Relaxed structures from a DFT study of these cases:
- (dimethylamino)dimethyl(octyl)silane adsorbed on amorphous SiO2 with 4.1 OH per nm²
- the reaction O-H* + SiMe2(nOct)(NMe2) → O-SiMe2(nOct)* + HNMe2 (SiMe2(nOct)(NMe2) = (dimethylamino)dimethyl(octyl)silane) on amorphous SiO2 with 4.1 OH per nm²

They can include metastable forms and reference structures, such as a clean host or a free molecule. Learned potentials proposed many of the starting structures, and made any amorphous part.

A slab (H24O120Si58), relaxed in r2SCAN+rVV10 with the first 68 atoms held:
202
Lattice="16.9037 0 0 -0.0083 17.1644 0 0 0 32.5" pbc="T T F"
H 10.616 1.342 6
H 2.16 9.924 6
H 2.668 0.668 6.221
H 15.612 7.37 6.189
H 7.798 8.538 6.236
H 11.116 9.25 6.221
H 7.156 15.952 6.189
H 16.246 17.12 6.236
O 8.445 7.943 6.618
O 16.893 16.526 6.618
O 2.127 1.013 6.933
O 10.575 9.595 6.933
O 16.772 5.327 7.092
O 8.316 13.909 7.092
H 2.018 3.974 7.212
H 10.465 12.556 7.212
Si 10.798 1.414 7.449
Si 15.903 6.655 7.436
Si 2.342 9.997 7.449
Si 7.447 15.237 7.436
O 12.301 2.023 7.744
Si 9.534 8.569 7.654
O 3.845 10.606 7.744
Si 1.078 17.151 7.654
H 5.013 0.811 7.884
H 13.46 9.394 7.884
Si 1.007 4.649 8.027
Si 9.455 13.231 8.027
O 9.667 2.399 8.086
O 14.518 6.223 8.148
O 2.218 8.501 8.092
O 1.211 10.981 8.086
O 6.062 14.805 8.148
O 10.665 17.083 8.092
O 10.306 7.273 8.21
O 1.85 15.855 8.21
O 16.693 7.598 8.481
O 8.237 16.18 8.481
O 14.925 2.126 8.704
O 6.469 10.708 8.704
O 0.374 0.865 8.784
O 1.732 5.892 8.81
O 8.822 9.447 8.784
O 10.179 14.474 8.81
O 10.386 4.781 8.875
O 1.93 13.363 8.875
Si 13.327 1.973 9
O 0.263 3.551 8.951
Si 1.32 7.47 8.968
Si 4.871 10.555 9
O 8.71 12.133 8.951
Si 9.767 16.052 8.968
Si 16.445 2.143 9.301
Si 9.608 3.452 9.312
Si 10.824 6.255 9.346
Si 7.989 10.725 9.301
Si 1.152 12.034 9.312
Si 2.368 14.837 9.346
O 13.062 0.506 9.647
O 4.606 9.089 9.647
O 8.096 3.811 9.835
O 16.543 12.393 9.835
O 12.956 3.131 10.101
O 4.5 11.713 10.101
O 10.35 2.717 10.562
O 1.894 11.3 10.562
O 10.039 6.651 10.685
O 1.583 15.233 10.685
Si 5.17 0.859 9.325
Si 13.629 9.445 9.328
O 6.311 1.977 9.451
O 14.767 10.565 9.451
O 12.414 6.217 9.66
Si 14.004 6.523 9.667
O 3.958 14.794 9.658
Si 5.546 15.107 9.666
O 14.198 8.086 9.989
O 5.736 16.669 9.991
O 3.806 1.212 10.13
O 12.284 9.813 10.156
O 1.267 7.857 10.543
O 9.697 16.45 10.538
Si 7 2.891 10.557
Si 15.452 11.471 10.566
O 14.907 5.766 10.792
O 6.444 14.353 10.797
O 16.5 1.97 10.9
O 8.042 10.565 10.904
Si 13.196 0.106 11.22
O 5.811 3.764 11.236
Si 4.749 8.704 11.221
O 14.266 12.329 11.27
O 6.177 8.046 11.51
O 10.568 11.111 11.535
O 14.599 16.572 11.512
O 7.902 1.995 11.576
O 2.118 2.506 11.562
O 16.358 10.563 11.571
Si 3.271 1.371 11.655
Si 13.171 3.01 11.71
O 3.554 7.753 11.71
Si 11.718 9.976 11.666
Si 4.721 11.607 11.705
O 8.618 12.97 11.738
O 11.974 16.342 11.711
O 0.169 4.366 11.754
Si 9.461 2.366 11.913
Si 0.57 2.787 11.913
Si 1.014 10.923 11.911
Si 9.024 11.396 11.897
O 14.662 3.505 12.019
Si 15.534 4.859 11.982
Si 1.985 8.068 11.972
O 6.206 12.107 12.042
Si 7.084 13.463 11.993
Si 10.406 16.684 11.966
O 13.104 1.455 12.106
Si 10.041 7.355 12.138
O 4.635 10.053 12.105
Si 1.594 15.923 12.141
O 11.174 8.537 12.216
O 2.726 17.1 12.219
O 8.622 8.064 12.375
O 0.167 16.615 12.367
O 10.185 1.05 12.488
O 1.713 9.593 12.507
O 4.485 1.952 12.594
Si 5.164 3.435 12.688
O 12.204 3.807 12.738
O 12.887 10.579 12.652
Si 13.634 12.031 12.737
O 3.74 12.407 12.713
Si 7.093 7.919 12.832
Si 15.542 16.437 12.816
O 9.377 3.663 12.867
O 0.939 12.215 12.871
O 1.501 7.093 13.166
O 9.881 15.762 13.18
O 4.066 4.476 13.277
O 10.164 6.198 13.267
O 12.588 13.126 13.336
O 1.74 14.757 13.26
O 0.356 2.239 13.406
O 6.756 6.446 13.402
O 8.842 10.866 13.405
O 15.254 14.939 13.358
O 15.43 5.438 13.489
O 7.015 14.053 13.497
O 6.441 3.667 13.684
O 14.934 12.204 13.709
O 15.272 0.472 13.892
O 6.832 9.14 13.896
Si 9.637 4.824 13.966
Si 1.229 13.381 13.959
Si 12.216 3.743 14.394
Si 6.755 5.135 14.357
Si 3.795 12.348 14.365
Si 15.294 13.666 14.366
Si 16.168 1.715 14.477
Si 7.744 10.382 14.476
H 4.78 10.354 14.628
H 13.098 1.703 14.672
Si 2.022 7.15 14.712
O 11.938 15.3 14.749
Si 10.399 15.856 14.732
O 15.234 2.996 14.801
Si 14.989 4.614 14.844
O 6.81 11.654 14.819
Si 12.555 13.824 14.824
O 12.299 2.194 14.896
O 10.809 4.306 14.938
Si 3.996 4.78 14.898
O 8.293 5.039 14.868
H 3.021 9.253 14.865
O 3.97 10.814 14.876
O 2.383 12.849 14.938
Si 6.525 13.276 14.861
O 4.912 13.354 14.911
O 16.814 13.59 14.888
O 13.375 4.701 14.967
O 3.11 8.296 14.995
H 10.907 0.879 15.116
O 2.773 5.783 15.128
O 10.304 0.159 15.357
O 5.483 5.336 15.364
O 14.076 13.9 15.417
O 0.668 7.302 15.625
O 3.635 3.439 15.736
O 9.518 14.848 15.659
O 16.898 1.125 15.789
O 8.6 9.892 15.761
H 11.585 12.024 15.833
O 11.566 12.983 15.816
H 16.355 6.002 15.907
H 10.019 14.065 15.942
H 4.358 2.903 16.067
O 15.749 5.263 16.094
H 7.957 14.448 16.066
O 7.112 13.965 16.17
H 0.608 1.692 16.26
H 0.806 7.686 16.495
H 8.137 9.574 16.537

A slab (C10H46O120Si59), relaxed in r2SCAN+rVV10 with the first 68 atoms held:
235
Lattice="16.9037 0 0 -0.0083 17.1644 0 0 0 32.5" pbc="T T F"
H 10.616 1.342 6
H 2.16 9.924 6
H 2.668 0.668 6.221
H 15.612 7.37 6.189
H 7.798 8.538 6.236
H 11.116 9.25 6.221
H 7.156 15.952 6.189
H 16.246 17.12 6.236
O 8.445 7.943 6.618
O 16.893 16.526 6.618
O 2.127 1.013 6.933
O 10.575 9.595 6.933
O 16.772 5.327 7.092
O 8.316 13.909 7.092
H 2.018 3.974 7.212
H 10.465 12.556 7.212
Si 10.798 1.414 7.449
Si 15.903 6.655 7.436
Si 2.342 9.997 7.449
Si 7.447 15.237 7.436
O 12.301 2.023 7.744
Si 9.534 8.569 7.654
O 3.845 10.606 7.744
Si 1.078 17.151 7.654
H 5.013 0.811 7.884
H 13.46 9.394 7.884
Si 1.007 4.649 8.027
Si 9.455 13.231 8.027
O 9.667 2.399 8.086
O 14.518 6.223 8.148
O 2.218 8.501 8.092
O 1.211 10.981 8.086
O 6.062 14.805 8.148
O 10.665 17.083 8.092
O 10.306 7.273 8.21
O 1.85 15.855 8.21
O 16.693 7.598 8.481
O 8.237 16.18 8.481
O 14.925 2.126 8.704
O 6.469 10.708 8.704
O 0.374 0.865 8.784
O 1.732 5.892 8.81
O 8.822 9.447 8.784
O 10.179 14.474 8.81
O 10.386 4.781 8.875
O 1.93 13.363 8.875
Si 13.327 1.973 9
O 0.263 3.551 8.951
Si 1.32 7.47 8.968
Si 4.871 10.555 9
O 8.71 12.133 8.951
Si 9.767 16.052 8.968
Si 16.445 2.143 9.301
Si 9.608 3.452 9.312
Si 10.824 6.255 9.346
Si 7.989 10.725 9.301
Si 1.152 12.034 9.312
Si 2.368 14.837 9.346
O 13.062 0.506 9.647
O 4.606 9.089 9.647
O 8.096 3.811 9.835
O 16.543 12.393 9.835
O 12.956 3.131 10.101
O 4.5 11.713 10.101
O 10.35 2.717 10.562
O 1.894 11.3 10.562
O 10.039 6.651 10.685
O 1.583 15.233 10.685
Si 5.167 0.862 9.327
Si 13.631 9.444 9.328
O 6.304 1.984 9.457
O 14.771 10.562 9.451
O 12.415 6.216 9.661
Si 14.006 6.522 9.667
O 3.958 14.794 9.66
Si 5.547 15.111 9.663
O 14.198 8.085 9.99
O 5.735 16.672 9.99
O 3.799 1.206 10.13
O 12.287 9.817 10.156
O 1.274 7.854 10.545
O 9.696 16.45 10.538
Si 6.996 2.896 10.564
Si 15.454 11.469 10.566
O 14.914 5.765 10.79
O 6.457 14.353 10.781
O 16.505 1.967 10.9
O 8.044 10.564 10.904
Si 13.197 0.103 11.218
Si 4.755 8.709 11.221
O 5.806 3.758 11.256
O 14.269 12.327 11.272
O 6.186 8.059 11.503
O 10.57 11.104 11.542
O 14.597 16.559 11.503
O 7.902 1.998 11.578
O 2.123 2.494 11.582
O 16.361 10.562 11.572
Si 3.279 1.36 11.662
Si 13.174 3.009 11.709
O 3.564 7.756 11.716
Si 11.723 9.972 11.667
Si 4.726 11.613 11.702
O 11.972 16.343 11.712
O 0.174 4.359 11.762
O 8.625 12.962 11.754
Si 9.461 2.369 11.914
Si 0.572 2.777 11.921
Si 1.017 10.92 11.911
Si 9.026 11.385 11.907
O 14.666 3.502 12.011
Si 15.539 4.855 11.98
Si 1.992 8.065 11.974
O 6.213 12.11 12.028
Si 7.09 13.466 11.98
Si 10.405 16.687 11.966
O 13.109 1.453 12.105
Si 10.046 7.357 12.137
O 4.636 10.06 12.107
Si 1.595 15.92 12.142
O 11.187 8.531 12.214
O 2.73 17.09 12.224
O 8.634 8.078 12.369
O 0.166 16.61 12.363
O 10.185 1.052 12.488
O 1.716 9.591 12.508
O 4.504 1.922 12.593
Si 5.17 3.409 12.713
O 12.212 3.807 12.741
O 12.891 10.575 12.654
Si 13.638 12.027 12.738
O 3.752 12.425 12.709
Si 7.104 7.925 12.824
Si 15.54 16.424 12.805
O 9.382 3.666 12.869
O 0.946 12.209 12.877
O 1.517 7.091 13.172
O 9.883 15.766 13.183
O 4.046 4.413 13.318
O 10.166 6.201 13.267
O 12.592 13.123 13.336
O 1.738 14.754 13.262
O 15.262 14.923 13.346
O 0.343 2.225 13.412
O 6.778 6.444 13.376
O 8.85 10.846 13.414
O 15.429 5.434 13.487
O 6.999 14.079 13.474
O 6.453 3.674 13.69
O 14.936 12.195 13.714
O 15.262 0.454 13.88
O 6.835 9.143 13.889
Si 9.636 4.83 13.969
Si 1.231 13.379 13.961
Si 12.216 3.75 14.397
Si 6.759 5.147 14.352
Si 3.803 12.361 14.36
Si 15.298 13.659 14.365
Si 16.144 1.702 14.471
H 4.744 10.332 14.538
Si 7.729 10.393 14.48
H 13.094 1.709 14.677
Si 2.02 7.152 14.723
O 11.947 15.303 14.745
Si 10.409 15.864 14.732
O 15.206 2.983 14.782
Si 14.987 4.605 14.838
O 6.797 11.678 14.77
Si 6.523 13.295 14.836
Si 12.56 13.826 14.821
O 12.297 2.201 14.902
O 10.81 4.314 14.939
Si 4.003 4.769 14.924
O 8.296 5.051 14.871
H 2.974 9.277 14.88
O 3.975 10.822 14.856
O 2.389 12.854 14.94
O 4.91 13.375 14.919
O 16.817 13.584 14.892
O 13.375 4.709 14.973
O 3.069 8.326 15.038
H 10.912 0.889 15.115
O 2.793 5.802 15.145
O 5.484 5.383 15.34
O 10.315 0.165 15.36
O 14.081 13.902 15.415
O 0.651 7.274 15.624
O 9.534 14.855 15.665
O 16.846 1.123 15.802
O 3.73 3.443 15.787
O 8.524 9.935 15.813
H 11.567 12.027 15.807
O 11.57 12.987 15.815
H 16.368 5.975 15.91
H 10.037 14.071 15.943
H 7.99 14.451 16.026
O 15.775 5.221 16.089
O 7.139 13.975 16.139
H 0.406 1.747 16.369
H 3.513 0.097 16.524
H 0.752 7.746 16.454
H 8.03 9.911 16.636
H 3.526 14.637 16.928
H 5.531 10.514 17.031
H 5.493 1.517 17.171
H 1.239 3.667 17.31
Si 3.667 3.116 17.423
H 3.588 12.138 17.397
H 5.51 16.063 17.394
C 3.812 0.207 17.573
C 4.575 1.523 17.772
H 1.497 1.977 17.836
C 1.865 3.003 17.914
H 6.594 11.619 17.909
H 5.576 13.61 17.926
C 5.899 10.784 18.024
C 3.831 14.843 17.96
C 4.609 16.153 18.012
H 5.537 4.611 18.081
H 4.009 5.489 18.092
H 2.881 0.23 18.151
C 4.477 4.529 18.33
H 6.451 9.93 18.431
C 3.905 12.334 18.428
C 4.643 13.666 18.491
H 2.905 14.944 18.541
H 4.915 1.579 18.815
C 4.727 11.148 18.933
H 1.725 3.293 18.958
H 4.076 10.274 19.033
H 2.984 12.409 19.017
H 4.961 16.319 19.038
H 4.396 4.382 19.41
H 4.926 13.866 19.533
H 5.099 11.37 19.94

A slab (C10H46O120Si59), relaxed in r2SCAN+rVV10 with the first 68 atoms held:
235
Lattice="16.9037 0 0 -0.0083 17.1644 0 0 0 32.5" pbc="T T F"
H 10.616 1.342 6
H 2.16 9.924 6
H 2.668 0.668 6.221
H 15.612 7.37 6.189
H 7.798 8.538 6.236
H 11.116 9.25 6.221
H 7.156 15.952 6.189
H 16.246 17.12 6.236
O 8.445 7.943 6.618
O 16.893 16.526 6.618
O 2.127 1.013 6.933
O 10.575 9.595 6.933
O 16.772 5.327 7.092
O 8.316 13.909 7.092
H 2.018 3.974 7.212
H 10.465 12.556 7.212
Si 10.798 1.414 7.449
Si 15.903 6.655 7.436
Si 2.342 9.997 7.449
Si 7.447 15.237 7.436
O 12.301 2.023 7.744
Si 9.534 8.569 7.654
O 3.845 10.606 7.744
Si 1.078 17.151 7.654
H 5.013 0.811 7.884
H 13.46 9.394 7.884
Si 1.007 4.649 8.027
Si 9.455 13.231 8.027
O 9.667 2.399 8.086
O 14.518 6.223 8.148
O 2.218 8.501 8.092
O 1.211 10.981 8.086
O 6.062 14.805 8.148
O 10.665 17.083 8.092
O 10.306 7.273 8.21
O 1.85 15.855 8.21
O 16.693 7.598 8.481
O 8.237 16.18 8.481
O 14.925 2.126 8.704
O 6.469 10.708 8.704
O 0.374 0.865 8.784
O 1.732 5.892 8.81
O 8.822 9.447 8.784
O 10.179 14.474 8.81
O 10.386 4.781 8.875
O 1.93 13.363 8.875
Si 13.327 1.973 9
O 0.263 3.551 8.951
Si 1.32 7.47 8.968
Si 4.871 10.555 9
O 8.71 12.133 8.951
Si 9.767 16.052 8.968
Si 16.445 2.143 9.301
Si 9.608 3.452 9.312
Si 10.824 6.255 9.346
Si 7.989 10.725 9.301
Si 1.152 12.034 9.312
Si 2.368 14.837 9.346
O 13.062 0.506 9.647
O 4.606 9.089 9.647
O 8.096 3.811 9.835
O 16.543 12.393 9.835
O 12.956 3.131 10.101
O 4.5 11.713 10.101
O 10.35 2.717 10.562
O 1.894 11.3 10.562
O 10.039 6.651 10.685
O 1.583 15.233 10.685
Si 5.169 0.862 9.327
Si 13.63 9.444 9.327
O 6.321 1.969 9.445
O 14.767 10.565 9.447
O 12.415 6.216 9.662
Si 14.006 6.522 9.667
O 3.957 14.791 9.658
Si 5.545 15.109 9.663
O 14.198 8.085 9.99
O 5.729 16.669 9.992
O 3.81 1.221 10.141
O 12.286 9.816 10.154
O 1.273 7.856 10.544
O 9.698 16.452 10.537
Si 7 2.888 10.555
Si 15.453 11.469 10.564
O 14.914 5.763 10.789
O 6.45 14.351 10.785
O 16.495 1.965 10.902
O 8.038 10.57 10.905
Si 13.198 0.101 11.217
O 5.806 3.756 11.224
Si 4.755 8.706 11.221
O 14.271 12.327 11.273
O 6.189 8.061 11.506
O 10.566 11.104 11.536
O 14.599 16.555 11.493
O 7.903 1.994 11.576
O 2.107 2.49 11.585
O 16.358 10.554 11.565
Si 3.276 1.371 11.669
Si 13.168 3.007 11.709
O 3.561 7.756 11.716
Si 11.72 9.973 11.665
Si 4.722 11.607 11.702
O 8.619 12.969 11.744
O 11.973 16.342 11.714
O 0.165 4.35 11.783
Si 9.46 2.369 11.914
Si 0.558 2.767 11.934
Si 1.012 10.92 11.908
Si 9.024 11.394 11.902
O 14.658 3.503 12.016
Si 15.531 4.856 11.985
Si 1.99 8.069 11.973
O 6.201 12.118 12.05
Si 7.085 13.47 11.986
Si 10.405 16.686 11.965
O 13.109 1.45 12.106
Si 10.044 7.36 12.137
O 4.64 10.055 12.105
Si 1.601 15.919 12.144
O 11.19 8.53 12.214
O 2.734 17.094 12.226
O 8.639 8.096 12.366
O 0.169 16.605 12.372
O 10.185 1.051 12.489
O 1.716 9.595 12.508
O 4.482 1.966 12.606
Si 5.163 3.452 12.684
O 12.202 3.802 12.739
O 12.887 10.578 12.652
Si 13.635 12.027 12.737
O 3.727 12.401 12.7
Si 7.11 7.947 12.828
Si 15.538 16.419 12.798
O 9.378 3.665 12.868
O 0.923 12.217 12.862
O 4.071 4.52 13.236
O 1.506 7.097 13.17
O 9.878 15.761 13.176
O 10.154 6.203 13.266
O 12.59 13.126 13.333
O 1.747 14.747 13.26
O 15.258 14.92 13.34
O 0.337 2.202 13.427
O 6.792 6.473 13.393
O 8.849 10.872 13.414
O 15.411 5.442 13.489
O 7.008 14.084 13.48
O 6.442 3.702 13.67
O 14.931 12.193 13.717
O 15.242 0.452 13.866
O 6.839 9.173 13.886
Si 9.628 4.829 13.968
Si 1.226 13.374 13.954
Si 3.793 12.337 14.349
Si 12.203 3.743 14.395
Si 6.755 5.164 14.352
Si 15.293 13.659 14.363
Si 16.117 1.695 14.476
Si 7.738 10.415 14.486
H 13.039 1.676 14.607
H 4.778 10.332 14.583
Si 2.012 7.151 14.72
Si 10.387 15.844 14.731
O 15.201 2.991 14.779
Si 14.972 4.61 14.838
O 6.816 11.7 14.814
Si 6.508 13.315 14.842
Si 12.555 13.822 14.821
O 11.929 15.295 14.753
O 12.277 2.191 14.894
O 10.801 4.314 14.939
Si 4.007 4.799 14.861
O 8.289 5.046 14.873
H 2.989 9.267 14.877
O 3.99 10.81 14.867
O 2.373 12.813 14.927
O 4.893 13.373 14.879
O 16.814 13.587 14.888
O 13.359 4.703 14.973
O 3.073 8.315 15.032
H 10.87 0.872 15.126
O 2.777 5.792 15.136
O 5.474 5.401 15.332
O 10.282 0.141 15.37
O 14.077 13.907 15.412
H 2.34 0.745 15.521
O 3.765 3.41 15.598
O 0.646 7.275 15.625
O 9.505 14.823 15.644
H 4.057 0.462 15.668
O 16.77 1.094 15.824
O 8.551 9.938 15.802
H 11.575 12.011 15.797
O 11.571 12.971 15.811
H 16.354 5.977 15.908
H 10.009 14.041 15.925
H 3.039 15.22 15.94
O 15.754 5.23 16.09
H 7.927 14.481 16.063
C 3.165 0.737 16.244
O 7.06 14.035 16.153
H 1.394 15.746 16.274
H 0.303 1.693 16.435
H 0.766 7.698 16.479
H 8.085 9.932 16.64
C 2.364 15.54 16.742
Si 3.394 2.461 16.898
H 1.112 3.485 16.873
H 1.616 13.61 17.303
H 4.176 13.652 17.308
C 2.889 16.847 17.325
C 1.821 3.156 17.641
H 5.119 10.806 17.564
H 5.711 2.168 17.699
H 6.003 12.325 17.754
C 2.22 14.404 17.752
H 3.811 16.664 17.886
H 2.166 0.052 18.057
C 4.783 2.55 18.129
H 2.04 4.045 18.238
C 3.553 13.802 18.194
H 1.319 2.45 18.308
C 5.627 11.451 18.287
H 2.862 11.774 18.271
H 4.961 3.578 18.454
H 1.66 14.755 18.628
H 6.492 10.908 18.68
H 4.101 14.505 18.833
C 3.379 12.481 18.934
H 4.56 1.955 19.017
C 4.681 11.846 19.418
H 2.714 12.635 19.792
H 4.442 10.96 20.014
H 5.193 12.54 20.094

A slab (H24O120Si58), relaxed in r2SCAN+rVV10 with the first 68 atoms held:
202
Lattice="16.9037 0 0 -0.0083 17.1644 0 0 0 32.5" pbc="T T F"
H 10.616 1.342 6
H 2.16 9.924 6
H 2.668 0.668 6.221
H 15.612 7.37 6.189
H 7.798 8.538 6.236
H 11.116 9.25 6.221
H 7.156 15.952 6.189
H 16.246 17.12 6.236
O 8.445 7.943 6.618
O 16.893 16.526 6.618
O 2.127 1.013 6.933
O 10.575 9.595 6.933
O 16.772 5.327 7.092
O 8.316 13.909 7.092
H 2.018 3.974 7.212
H 10.465 12.556 7.212
Si 10.798 1.414 7.449
Si 15.903 6.655 7.436
Si 2.342 9.997 7.449
Si 7.447 15.237 7.436
O 12.301 2.023 7.744
Si 9.534 8.569 7.654
O 3.845 10.606 7.744
Si 1.078 17.151 7.654
H 5.013 0.811 7.884
H 13.46 9.394 7.884
Si 1.007 4.649 8.027
Si 9.455 13.231 8.027
O 9.667 2.399 8.086
O 14.518 6.223 8.148
O 2.218 8.501 8.092
O 1.211 10.981 8.086
O 6.062 14.805 8.148
O 10.665 17.083 8.092
O 10.306 7.273 8.21
O 1.85 15.855 8.21
O 16.693 7.598 8.481
O 8.237 16.18 8.481
O 14.925 2.126 8.704
O 6.469 10.708 8.704
O 0.374 0.865 8.784
O 1.732 5.892 8.81
O 8.822 9.447 8.784
O 10.179 14.474 8.81
O 10.386 4.781 8.875
O 1.93 13.363 8.875
Si 13.327 1.973 9
O 0.263 3.551 8.951
Si 1.32 7.47 8.968
Si 4.871 10.555 9
O 8.71 12.133 8.951
Si 9.767 16.052 8.968
Si 16.445 2.143 9.301
Si 9.608 3.452 9.312
Si 10.824 6.255 9.346
Si 7.989 10.725 9.301
Si 1.152 12.034 9.312
Si 2.368 14.837 9.346
O 13.062 0.506 9.647
O 4.606 9.089 9.647
O 8.096 3.811 9.835
O 16.543 12.393 9.835
O 12.956 3.131 10.101
O 4.5 11.713 10.101
O 10.35 2.717 10.562
O 1.894 11.3 10.562
O 10.039 6.651 10.685
O 1.583 15.233 10.685
Si 5.177 0.865 9.329
Si 13.625 9.448 9.329
O 6.314 1.987 9.454
O 14.761 10.569 9.455
O 12.415 6.215 9.66
Si 14.005 6.524 9.67
O 3.959 14.797 9.66
Si 5.549 15.106 9.67
O 14.194 8.088 9.988
O 5.739 16.67 9.988
O 3.831 1.236 10.157
O 12.279 9.818 10.158
O 1.255 7.872 10.536
O 9.703 16.454 10.536
Si 7.003 2.893 10.568
Si 15.45 11.475 10.569
O 14.899 5.772 10.81
O 6.443 14.354 10.81
O 16.492 1.977 10.902
O 8.037 10.559 10.902
Si 13.202 0.098 11.215
Si 4.746 8.68 11.215
O 5.819 3.755 11.273
O 14.267 12.337 11.273
O 2.11 2.526 11.548
O 6.161 7.988 11.5
O 10.559 11.109 11.548
O 14.609 16.571 11.502
O 7.908 1.985 11.574
O 16.356 10.568 11.575
Si 3.268 1.397 11.669
Si 13.173 3.003 11.705
O 3.531 7.757 11.714
Si 11.715 9.98 11.67
Si 4.717 11.585 11.704
O 11.979 16.339 11.715
O 0.156 4.373 11.777
O 8.604 12.956 11.775
Si 9.465 2.362 11.91
Si 0.563 2.795 11.913
Si 1.009 10.945 11.91
Si 9.011 11.378 11.913
O 14.652 3.513 12.034
Si 15.522 4.871 12.011
Si 1.962 8.1 11.966
O 6.196 12.095 12.034
Si 7.067 13.453 12.011
Si 10.409 16.682 11.966
O 13.121 1.446 12.104
Si 10.058 7.346 12.142
O 4.666 10.028 12.104
Si 1.603 15.928 12.142
O 11.177 8.538 12.218
O 2.722 17.119 12.217
O 8.626 8.028 12.374
O 0.171 16.611 12.374
O 10.194 1.049 12.49
O 1.738 9.632 12.489
O 4.439 2.004 12.65
Si 5.186 3.455 12.739
O 12.18 3.77 12.725
O 12.887 10.586 12.651
Si 13.634 12.038 12.74
O 3.724 12.352 12.724
O 9.373 3.672 12.846
Si 7.094 7.861 12.812
O 0.918 12.253 12.847
Si 15.543 16.446 12.814
O 1.427 7.173 13.17
O 9.875 15.756 13.171
O 4.14 4.549 13.342
O 10.218 6.186 13.268
O 12.587 13.131 13.343
O 1.762 14.767 13.268
O 0.376 2.224 13.404
O 6.79 6.371 13.363
O 8.824 10.807 13.404
O 15.238 14.956 13.365
O 15.418 5.438 13.522
O 6.963 14.018 13.523
O 6.486 3.632 13.712
O 14.934 12.216 13.712
O 15.271 0.49 13.884
O 6.812 9.07 13.884
Si 9.684 4.809 13.956
Si 1.228 13.392 13.956
Si 12.21 3.676 14.377
Si 6.842 5.094 14.366
Si 3.755 12.256 14.377
Si 15.291 13.678 14.367
H 13.04 1.599 14.478
Si 16.177 1.736 14.472
H 4.58 10.178 14.474
Si 7.722 10.313 14.47
Si 1.925 7.25 14.73
Si 10.373 15.833 14.73
O 15.247 3.008 14.806
Si 4.104 5.241 14.832
O 3.47 6.71 14.758
O 6.796 11.587 14.807
Si 12.552 13.823 14.833
O 11.918 15.293 14.758
O 12.321 2.121 14.855
O 10.811 4.23 14.936
Si 14.947 4.622 14.875
O 13.335 4.661 14.949
O 8.365 5.039 14.882
O 3.863 10.701 14.853
O 2.356 12.812 14.937
O 4.881 13.238 14.949
Si 6.493 13.2 14.875
O 16.814 13.621 14.883
H 10.875 0.849 15.131
H 2.417 9.43 15.131
O 10.265 0.132 15.366
O 5.627 5.33 15.421
O 1.808 8.713 15.367
O 14.075 13.912 15.422
O 1.038 6.225 15.631
O 9.486 14.809 15.632
O 0.122 1.238 15.758
O 3.124 4.395 15.827
O 8.575 9.811 15.751
O 11.572 12.979 15.829
H 3.204 3.442 15.91
H 1.542 5.45 15.927
H 11.651 12.027 15.914
H 9.991 14.035 15.93
H 16.371 5.809 16.07
H 7.915 14.391 16.07
O 15.543 5.302 16.186
O 7.088 13.883 16.186
H 8.112 9.474 16.519
H 16.562 1.018 16.567
